Relaxed structures: Fm-3m CaTe(100) on Fm-3m Ar(100)

5 cells of CaTe(100) on 8 of Ar(100), with [031] along [001]; the film is strained by +3.0% and +3.0% in the plane and −0.9% along its normal. The learned potential PET-MAD placed the film on the substrate, for up to three pairs of terminations. DFT then relaxed up to 6 Å on each side of the interface, with the rest of the substrate held and the rest of the film rigid, and the same atoms of each slab alone.

The interface (56 Ar, 30 Ca and 30 Te atoms), relaxed in r2SCAN+rVV10:
116
Lattice="7.3206 7.3206 0 -7.3206 7.3206 0 0 0 50.4" pbc="T T F"
Ar -0.056 3.652 7.188
Ar 3.604 3.652 7.188
Ar -3.716 7.312 7.188
Ar -0.056 7.312 7.188
Ar 3.604 7.312 7.188
Ar 7.265 7.312 7.188
Ar -0.056 10.973 7.188
Ar 3.604 10.973 7.188
Ar 1.801 1.823 9.928
Ar -1.859 5.484 9.928
Ar 1.801 5.484 9.928
Ar 5.461 5.484 9.928
Ar -1.859 9.144 9.928
Ar 1.801 9.144 9.928
Ar 5.461 9.144 9.928
Ar 1.801 12.804 9.928
Ar 0 0 12.656
Ar -3.66 3.66 12.656
Ar 0 3.66 12.656
Ar 3.66 3.66 12.656
Ar -3.66 7.321 12.656
Ar 0 7.321 12.656
Ar 3.66 7.321 12.656
Ar 0 10.981 12.656
Ar -1.83 1.83 15.244
Ar 1.83 1.83 15.244
Ar -5.491 5.491 15.244
Ar -1.83 5.491 15.244
Ar 1.83 5.49 15.244
Ar 5.49 5.49 15.244
Ar -1.83 9.151 15.244
Ar 1.83 9.151 15.244
Ar 0 0 17.832
Ar -3.66 3.66 17.832
Ar 0 3.66 17.832
Ar 3.66 3.66 17.832
Ar -3.66 7.321 17.832
Ar 0 7.321 17.832
Ar 3.66 7.321 17.832
Ar 0 10.981 17.832
Ar 1.67 1.878 20.47
Ar -1.855 5.293 20.48
Ar 5.597 5.722 20.491
Ar 2.105 9.098 20.518
Ar -1.769 9.155 20.535
Ar 1.891 5.481 20.937
Ar -5.449 5.483 21.003
Ar -1.752 1.854 21.917
Ar -0.507 6.898 23.292
Ar -3.977 7.929 23.28
Ar 0.477 10.384 23.328
Ar -2.987 11.399 23.29
Ar 0.902 3.393 24.194
Ar -3.266 4.492 24.191
Ar 2.951 7.627 24.192
Ar -0.189 13.857 24.194
Te -1.69 1.829 27.327
Te 4.169 4.754 27.328
Te -0.226 6.224 27.329
Te -4.614 7.686 27.328
Te 1.237 10.612 27.331
Ca 1.238 3.292 27.491
Ca -3.153 4.755 27.492
Ca 2.705 7.684 27.493
Ca -1.688 9.149 27.515
Ca -0.224 13.543 27.492
Ca -1.688 1.83 30.51
Ca 4.168 4.759 30.511
Ca -0.223 6.221 30.511
Ca -4.618 7.686 30.511
Ca 1.242 10.615 30.512
Te 1.24 3.294 30.563
Te -3.152 4.758 30.564
Te 2.704 7.686 30.564
Te -1.688 9.15 30.572
Te -0.224 13.543 30.563
Te -1.688 1.833 33.689
Ca 1.24 3.297 33.689
Ca -3.153 4.761 33.689
Te 4.168 4.761 33.689
Te -0.224 6.225 33.689
Te -4.617 7.689 33.689
Ca 2.704 7.689 33.689
Ca -1.688 9.153 33.689
Te 1.24 10.617 33.689
Ca -0.224 13.546 33.689
Ca -1.688 1.833 36.841
Te 1.24 3.297 36.841
Te -3.153 4.761 36.841
Ca 4.168 4.761 36.841
Ca -0.224 6.225 36.841
Ca -4.617 7.689 36.841
Te 2.704 7.689 36.841
Te -1.688 9.153 36.841
Ca 1.24 10.617 36.841
Te -0.224 13.546 36.841
Te -1.689 1.835 39.97
Ca 1.247 3.302 40.017
Ca -3.145 4.766 40.017
Te 4.167 4.763 39.97
Te -0.225 6.227 39.97
Te -4.617 7.691 39.97
Ca 2.712 7.694 40.017
Ca -1.681 9.158 40.017
Te 1.239 10.62 39.97
Ca -0.217 13.55 40.017
Ca -1.685 1.832 43.035
Ca 4.171 4.76 43.035
Ca -0.221 6.224 43.035
Ca -4.613 7.689 43.035
Ca 1.243 10.617 43.035
Te 1.241 3.296 43.187
Te -3.152 4.76 43.187
Te 2.705 7.689 43.187
Te -1.687 9.153 43.187
Te -0.223 13.545 43.187

The strained slab of Fm-3m CaTe(100) alone (30 Ca and 30 Te atoms), relaxed in r2SCAN+rVV10:
60
Lattice="7.3206 7.3206 0 -7.3206 7.3206 0 0 0 30.24" pbc="T T F"
Te -1.687 1.832 7.198
Te 4.172 4.76 7.2
Te -0.223 6.226 7.199
Te -4.613 7.69 7.2
Te 1.243 10.616 7.199
Ca 1.249 3.29 7.354
Ca -3.146 4.756 7.356
Ca 2.707 7.686 7.356
Ca -1.683 9.148 7.356
Ca -0.219 13.538 7.355
Ca -1.685 1.831 10.365
Te 1.24 3.298 10.415
Te -3.151 4.763 10.416
Ca 4.172 4.759 10.366
Ca -0.219 6.226 10.365
Ca -4.611 7.691 10.366
Te 2.705 7.691 10.416
Te -1.687 9.156 10.417
Ca 1.247 10.62 10.367
Te -0.223 13.547 10.416
Te -1.686 1.833 13.543
Ca 1.242 3.297 13.543
Ca -3.15 4.761 13.543
Te 4.171 4.761 13.543
Te -0.222 6.225 13.543
Te -4.614 7.689 13.543
Ca 2.706 7.689 13.543
Ca -1.686 9.153 13.543
Te 1.242 10.618 13.543
Ca -0.222 13.546 13.543
Ca -1.686 1.833 16.695
Te 1.242 3.297 16.695
Te -3.15 4.761 16.695
Ca 4.171 4.761 16.695
Ca -0.222 6.225 16.695
Ca -4.614 7.689 16.695
Te 2.706 7.689 16.695
Te -1.686 9.153 16.695
Ca 1.242 10.618 16.695
Te -0.222 13.546 16.695
Te -1.687 1.835 19.825
Te 4.17 4.763 19.825
Te -0.222 6.227 19.825
Te -4.615 7.691 19.825
Te 1.242 10.62 19.825
Ca 1.25 3.302 19.872
Ca -3.142 4.766 19.872
Ca 2.714 7.694 19.872
Ca -1.678 9.158 19.872
Ca -0.214 13.551 19.872
Ca -1.683 1.832 22.889
Ca 4.174 4.761 22.889
Ca -0.218 6.225 22.889
Ca -4.611 7.689 22.889
Ca 1.246 10.617 22.889
Te 1.243 3.296 23.042
Te -3.149 4.761 23.042
Te 2.707 7.689 23.042
Te -1.685 9.153 23.042
Te -0.221 13.545 23.042
